Relaxed structures: Fm-3m KF(100) on Pm-3m LaAlO3(100)

4 cells of KF(100) on 4 of LaAlO3(100), with [01-1] along [010]; the film is strained by +1.2% and +1.2% in the plane and −0.2% along its normal. The learned potential PET-MAD placed the film on the substrate, for up to three pairs of terminations. DFT then relaxed up to 6 Å on each side of the interface, with the rest of the substrate held and the rest of the film rigid, and the same atoms of each slab alone.

The interface (20 Al, 28 F, 28 K, 20 La and 60 O atoms), relaxed in r2SCAN+rVV10:
156
Lattice="7.5497 0 0 0 7.5497 0 0 0 50.4" pbc="T T F"
O 5.663 3.775 7.136
O 1.887 1.883 8.442
La 3.934 3.773 8.43
La 7.397 3.777 8.428
O 1.878 5.673 8.442
O 5.656 1.515 8.59
O 5.662 6.032 8.592
La 3.807 -0.001 8.71
La 7.521 7.549 8.71
O 5.663 3.773 10.221
O 1.889 0 10.408
O 0 1.873 10.423
Al 1.887 1.929 10.373
O 3.774 1.874 10.426
Al 1.886 5.62 10.373
O 0 5.674 10.427
O 3.774 5.673 10.423
Al 5.662 1.863 10.452
O 1.887 3.775 10.507
Al 5.662 5.685 10.452
O 5.662 7.548 10.714
La 0.033 0.003 12.345
La 3.739 0.002 12.344
O 1.886 1.855 12.322
O 5.664 2.01 12.323
La 0.015 3.777 12.314
La 3.756 3.777 12.313
O 5.661 5.537 12.323
O 1.888 5.694 12.322
O 1.887 0 14.21
O 5.662 0 14.21
O 0 1.887 14.21
Al 1.887 1.887 14.21
O 3.775 1.887 14.21
Al 5.662 1.887 14.21
O 1.887 3.775 14.21
O 5.662 3.775 14.21
O 0 5.662 14.21
Al 1.887 5.662 14.21
O 3.775 5.662 14.21
Al 5.662 5.662 14.21
La 0 0 16.098
La 3.775 0 16.098
O 1.887 1.887 16.098
O 5.662 1.887 16.098
La 0 3.775 16.098
La 3.775 3.775 16.098
O 1.887 5.662 16.098
O 5.662 5.662 16.098
O 1.887 0 17.985
O 5.662 0 17.985
O 0 1.887 17.985
Al 1.887 1.887 17.985
O 3.775 1.887 17.985
Al 5.662 1.887 17.985
O 1.887 3.775 17.985
O 5.662 3.775 17.985
O 0 5.662 17.985
Al 1.887 5.662 17.985
O 3.775 5.662 17.985
Al 5.662 5.662 17.985
La 0 0 19.872
La 3.775 0 19.872
O 1.887 1.887 19.872
O 5.662 1.887 19.872
La 0 3.775 19.872
La 3.775 3.775 19.872
O 1.887 5.662 19.872
O 5.662 5.662 19.872
O 1.883 0 21.729
Al 1.888 1.875 21.748
O 5.658 3.775 21.662
Al 1.888 5.674 21.748
O 0 1.877 21.759
O 3.776 1.868 21.76
Al 5.663 1.913 21.777
O 1.892 3.775 21.777
Al 5.663 5.637 21.777
O 0 5.673 21.759
O 3.776 5.681 21.76
O 5.667 0 21.891
O 1.888 1.836 23.641
La 0.07 3.775 23.646
La 3.707 3.775 23.646
O 1.888 5.713 23.641
La 0.063 0 23.669
La 3.714 0 23.669
O 5.663 2.11 23.695
O 5.663 5.439 23.695
O 5.662 0 25.401
O 1.888 3.775 25.435
O 1.889 0 25.498
Al 5.663 1.732 25.507
Al 1.889 1.918 25.545
O 3.849 2.007 25.496
O 7.478 2.006 25.496
O 3.849 5.543 25.496
O 7.478 5.544 25.496
Al 1.889 5.631 25.545
Al 5.663 5.818 25.507
K 0.027 0 27.445
K 3.752 0 27.445
F 5.664 1.993 27.384
F 5.664 5.556 27.384
F 1.889 1.887 27.465
K 0.076 3.775 27.5
K 3.702 3.775 27.501
F 1.889 5.663 27.465
K 1.898 1.878 30.117
K 5.673 1.895 30.093
F 0.016 3.774 30.137
F 3.78 3.774 30.137
K 1.898 5.67 30.117
K 5.673 5.653 30.093
F 3.798 7.549 30.106
F 7.549 7.549 30.106
F 1.899 1.886 32.738
F 5.674 1.886 32.738
K 0.012 3.773 32.738
K 3.787 3.773 32.738
F 1.899 5.661 32.738
F 5.674 5.661 32.738
K 0.012 7.548 32.738
K 3.787 7.548 32.738
K 1.899 1.886 35.371
K 5.674 1.886 35.371
F 0.012 3.773 35.371
F 3.787 3.773 35.371
K 1.899 5.661 35.371
K 5.674 5.661 35.371
F 0.012 7.548 35.371
F 3.787 7.548 35.371
F 1.899 1.886 38.005
F 5.674 1.886 38.005
K 0.012 3.773 38.005
K 3.787 3.773 38.005
F 1.899 5.661 38.005
F 5.674 5.661 38.005
K 0.012 7.548 38.005
K 3.787 7.548 38.005
K 1.909 1.894 40.641
K 5.684 1.894 40.641
K 1.909 5.668 40.641
K 5.684 5.668 40.641
F 0.013 0.002 40.653
F 3.788 0.002 40.653
F 0.013 3.777 40.653
F 3.788 3.777 40.653
F 1.899 1.884 43.256
F 5.674 1.884 43.256
K 0.012 3.773 43.277
K 3.787 3.773 43.277
F 1.899 5.659 43.256
F 5.674 5.659 43.256
K 0.012 7.548 43.277
K 3.787 7.548 43.277

The strained slab of Fm-3m KF(100) alone (28 F and 28 K atoms), relaxed in r2SCAN+rVV10:
56
Lattice="7.5497 0 0 0 7.5497 0 0 0 30.24" pbc="T T F"
F 1.922 1.878 7.232
F 5.697 1.878 7.232
K 0.035 3.766 7.214
K 3.81 3.766 7.214
F 1.922 5.653 7.232
F 5.697 5.653 7.232
K 0.035 7.541 7.214
K 3.81 7.541 7.214
F 0.035 3.766 9.845
F 3.809 3.766 9.845
F 0.035 7.541 9.845
F 3.809 7.541 9.845
K 1.922 1.879 9.854
K 5.697 1.879 9.854
K 1.922 5.653 9.854
K 5.697 5.653 9.854
F 1.923 1.878 12.486
F 5.697 1.878 12.486
K 0.035 3.766 12.486
K 3.81 3.766 12.486
F 1.923 5.653 12.486
F 5.697 5.653 12.486
K 0.035 7.54 12.486
K 3.81 7.54 12.486
K 1.923 1.878 15.12
K 5.697 1.878 15.12
F 0.035 3.766 15.12
F 3.81 3.766 15.12
K 1.923 5.653 15.12
K 5.697 5.653 15.12
F 0.035 7.54 15.12
F 3.81 7.54 15.12
F 1.923 1.878 17.754
F 5.697 1.878 17.754
K 0.035 3.766 17.754
K 3.81 3.766 17.754
F 1.923 5.653 17.754
F 5.697 5.653 17.754
K 0.035 7.54 17.754
K 3.81 7.54 17.754
K 1.932 1.886 20.39
K 5.707 1.886 20.39
F 0.036 3.769 20.402
F 3.811 3.769 20.402
K 1.932 5.661 20.39
K 5.707 5.661 20.39
F 0.036 7.544 20.402
F 3.811 7.544 20.402
F 1.923 1.877 23.004
F 5.697 1.877 23.004
K 0.035 3.765 23.026
K 3.81 3.765 23.026
F 1.923 5.651 23.004
F 5.697 5.651 23.004
K 0.035 7.54 23.026
K 3.81 7.54 23.026

The interface (20 Al, 28 F, 28 K, 20 La and 60 O atoms), relaxed in r2SCAN+rVV10:
156
Lattice="7.5497 0 0 0 7.5497 0 0 0 50.4" pbc="T T F"
O 0.111 2.016 7.446
O 3.663 2.019 7.444
O 0.109 5.532 7.445
O 3.662 5.53 7.445
Al 5.663 1.917 7.499
O 5.663 3.774 7.546
Al 5.663 5.633 7.5
O 5.662 7.549 7.457
Al 1.887 1.713 7.605
Al 1.886 5.838 7.605
O 1.888 0 7.735
La 3.849 0.001 9.326
La 7.475 0.002 9.326
O 5.661 1.831 9.342
O 1.887 2.134 9.349
La 3.841 3.777 9.32
La 7.483 3.776 9.32
O 1.887 5.41 9.348
O 5.661 5.715 9.342
O 1.886 7.548 11.115
Al 1.888 1.913 11.232
O 3.782 1.868 11.23
O 7.543 1.874 11.23
O 5.661 3.774 11.2
Al 1.888 5.634 11.232
O 3.781 5.678 11.229
Al 5.662 5.668 11.25
O 7.543 5.672 11.229
Al 5.662 1.879 11.25
O 5.666 7.549 11.26
O 1.892 3.774 11.366
La 0 0 13.113
La 3.775 0 13.113
O 1.887 1.887 13.113
O 5.662 1.887 13.113
La 0 3.775 13.113
La 3.775 3.775 13.113
O 1.887 5.662 13.113
O 5.662 5.662 13.113
O 1.887 0 15
O 5.662 0 15
O 0 1.887 15
Al 1.887 1.887 15
O 3.775 1.887 15
Al 5.662 1.887 15
O 1.887 3.775 15
O 5.662 3.775 15
O 0 5.662 15
Al 1.887 5.662 15
O 3.775 5.662 15
Al 5.662 5.662 15
La 0 0 16.887
La 3.775 0 16.887
O 1.887 1.887 16.887
O 5.662 1.887 16.887
La 0 3.775 16.887
La 3.775 3.775 16.887
O 1.887 5.662 16.887
O 5.662 5.662 16.887
O 1.887 0 18.775
O 5.662 0 18.775
O 0 1.887 18.775
Al 1.887 1.887 18.775
O 3.775 1.887 18.775
Al 5.662 1.887 18.775
O 1.887 3.775 18.775
O 5.662 3.775 18.775
O 0 5.662 18.775
Al 1.887 5.662 18.775
O 3.775 5.662 18.775
Al 5.662 5.662 18.775
La 3.795 0.001 20.643
La 7.529 0.001 20.645
O 5.662 1.856 20.674
O 1.888 1.998 20.669
La 3.776 3.775 20.67
La 7.547 3.776 20.671
O 1.888 5.551 20.669
O 5.662 5.693 20.674
O 1.891 0 22.289
O 5.666 3.775 22.503
O 5.659 0 22.59
Al 1.887 1.864 22.555
O 3.775 1.888 22.581
Al 5.662 1.919 22.604
O 7.548 1.881 22.578
Al 5.663 5.631 22.604
O -0.001 5.668 22.578
Al 1.888 5.686 22.555
O 3.776 5.661 22.581
O 1.885 3.775 22.728
La 0.025 0 24.313
La 3.747 0.001 24.311
O 1.886 1.494 24.435
O 1.886 6.055 24.435
La 0.071 3.776 24.507
La 3.708 3.776 24.507
O 5.663 1.908 24.562
O 5.663 5.642 24.563
O 1.89 3.774 25.68
F 0.004 0.001 26.882
F 3.772 0.002 26.88
K 5.663 1.812 27.206
K 1.887 1.863 27.184
F 4.109 3.778 27.173
F 7.221 3.777 27.174
K 1.89 5.687 27.183
K 5.664 5.742 27.206
K 0.01 0.001 29.801
K 3.76 0.003 29.802
F 5.659 1.831 29.835
F 1.884 1.878 29.814
K 3.798 3.777 29.769
K 7.519 3.778 29.77
F 1.884 5.676 29.814
F 5.659 5.723 29.836
F 3.773 0 32.432
F 7.548 0 32.432
K 1.885 1.888 32.432
K 5.66 1.888 32.432
F 3.773 3.775 32.432
F 7.548 3.775 32.432
K 1.885 5.662 32.432
K 5.66 5.662 32.432
K 3.773 0 35.065
K 7.548 0 35.065
F 1.885 1.888 35.065
F 5.66 1.888 35.065
K 3.773 3.775 35.065
K 7.548 3.775 35.065
F 1.885 5.662 35.065
F 5.66 5.662 35.065
F 3.773 0 37.699
F 7.548 0 37.699
K 1.885 1.888 37.699
K 5.66 1.888 37.699
F 3.773 3.775 37.699
F 7.548 3.775 37.699
K 1.885 5.662 37.699
K 5.66 5.662 37.699
K 0.007 0.008 40.335
K 3.782 0.008 40.335
F 1.887 1.891 40.347
F 5.661 1.891 40.347
K 0.007 3.783 40.335
K 3.782 3.783 40.335
F 1.887 5.666 40.347
F 5.661 5.666 40.347
F 3.773 3.773 42.949
F 7.548 3.773 42.949
F 3.773 7.548 42.949
F 7.548 7.548 42.949
K 1.886 1.887 42.971
K 5.66 1.887 42.971
K 1.886 5.662 42.971
K 5.66 5.662 42.971

The interface (20 Al, 28 F, 28 K, 20 La and 60 O atoms), relaxed in r2SCAN+rVV10:
156
Lattice="7.5497 0 0 0 7.5497 0 0 0 50.4" pbc="T T F"
O 5.934 1.886 6.595
O 5.935 5.662 6.596
La 7.214 0.001 6.806
La 7.213 3.775 6.806
O 1.81 0 8.286
O 1.813 3.774 8.288
O 0.097 1.887 8.441
Al 5.506 1.888 8.438
O 0.097 5.66 8.44
Al 5.505 5.664 8.438
O 5.719 0 8.579
Al 1.943 1.887 8.624
O 5.716 3.775 8.579
Al 1.943 5.662 8.624
O 3.734 1.888 8.68
O 3.733 5.665 8.679
La 3.81 0.002 10.37
La 7.515 0.005 10.404
O 1.842 1.884 10.425
O 5.708 1.887 10.391
La 3.811 3.779 10.368
La 7.513 3.778 10.404
O 1.843 5.661 10.425
O 5.706 5.66 10.392
O 1.887 0 12.29
O 5.662 0 12.29
O 0 1.887 12.29
Al 1.887 1.887 12.29
O 3.775 1.887 12.29
Al 5.662 1.887 12.29
O 1.887 3.775 12.29
O 5.662 3.775 12.29
O 0 5.662 12.29
Al 1.887 5.662 12.29
O 3.775 5.662 12.29
Al 5.662 5.662 12.29
La 0 0 14.177
La 3.775 0 14.177
O 1.887 1.887 14.177
O 5.662 1.887 14.177
La 0 3.775 14.177
La 3.775 3.775 14.177
O 1.887 5.662 14.177
O 5.662 5.662 14.177
O 1.887 0 16.065
O 5.662 0 16.065
O 0 1.887 16.065
Al 1.887 1.887 16.065
O 3.775 1.887 16.065
Al 5.662 1.887 16.065
O 1.887 3.775 16.065
O 5.662 3.775 16.065
O 0 5.662 16.065
Al 1.887 5.662 16.065
O 3.775 5.662 16.065
Al 5.662 5.662 16.065
La 0 0 17.952
La 3.775 0 17.952
O 1.887 1.887 17.952
O 5.662 1.887 17.952
La 0 3.775 17.952
La 3.775 3.775 17.952
O 1.887 5.662 17.952
O 5.662 5.662 17.952
O 5.682 0 19.838
Al 1.884 1.887 19.842
O 3.769 1.868 19.82
Al 5.665 1.888 19.832
O 5.644 3.775 19.834
Al 1.884 5.663 19.842
O 3.769 5.681 19.82
Al 5.665 5.662 19.832
O 1.869 0.001 19.855
O 0.004 1.906 19.852
O 1.906 3.776 19.855
O 0.004 5.643 19.852
O 1.938 1.888 21.75
O 5.612 1.89 21.707
La 3.734 3.774 21.708
O 1.938 5.662 21.749
O 5.612 5.66 21.708
La 3.733 7.549 21.708
La 0.04 0 21.769
La 0.042 3.775 21.769
O 1.94 0 23.546
Al 5.714 1.888 23.505
O 7.503 1.886 23.473
O 1.936 3.775 23.548
Al 5.714 5.662 23.505
O 7.503 5.665 23.473
Al 1.735 1.887 23.705
O 3.875 1.89 23.7
Al 1.735 5.662 23.705
O 3.875 5.661 23.701
O 5.584 0.001 23.856
O 5.588 3.776 23.862
La 3.506 0 25.31
La 3.506 3.775 25.31
O 2.134 1.887 25.541
O 2.134 5.663 25.541
F 3.726 0.001 27.855
F 3.725 3.776 27.856
K 1.498 1.888 27.996
K 1.498 5.663 27.997
K 5.595 1.888 28.184
K 5.596 5.662 28.181
F 7.285 0 28.323
F 7.286 3.775 28.323
K 3.558 0.001 30.687
F 1.714 1.889 30.735
K 3.558 3.776 30.686
F 1.714 5.664 30.736
K 7.369 0.001 30.83
F 5.431 1.889 30.766
K 7.369 3.776 30.83
F 5.431 5.664 30.765
F 3.543 0.003 33.396
F 7.318 0.003 33.396
K 1.656 1.89 33.396
K 5.431 1.89 33.396
F 3.543 3.777 33.396
F 7.318 3.777 33.396
K 1.656 5.665 33.396
K 5.431 5.665 33.396
K 3.543 0.003 36.03
K 7.318 0.003 36.03
F 1.656 1.89 36.03
F 5.431 1.89 36.03
K 3.543 3.777 36.03
K 7.318 3.777 36.03
F 1.656 5.665 36.03
F 5.431 5.665 36.03
F 3.543 0.003 38.664
F 7.318 0.003 38.664
K 1.656 1.89 38.664
K 5.431 1.89 38.664
F 3.543 3.777 38.664
F 7.318 3.777 38.664
K 1.656 5.665 38.664
K 5.431 5.665 38.664
K 3.553 0.01 41.299
K 7.327 0.01 41.299
F 1.657 1.894 41.312
F 5.432 1.894 41.312
K 3.553 3.785 41.299
K 7.327 3.785 41.299
F 1.657 5.669 41.312
F 5.432 5.669 41.312
F 3.543 0.001 43.914
F 7.318 0.001 43.914
K 1.656 1.89 43.936
K 5.431 1.89 43.936
F 3.543 3.776 43.914
F 7.318 3.776 43.914
K 1.656 5.665 43.936
K 5.431 5.665 43.936
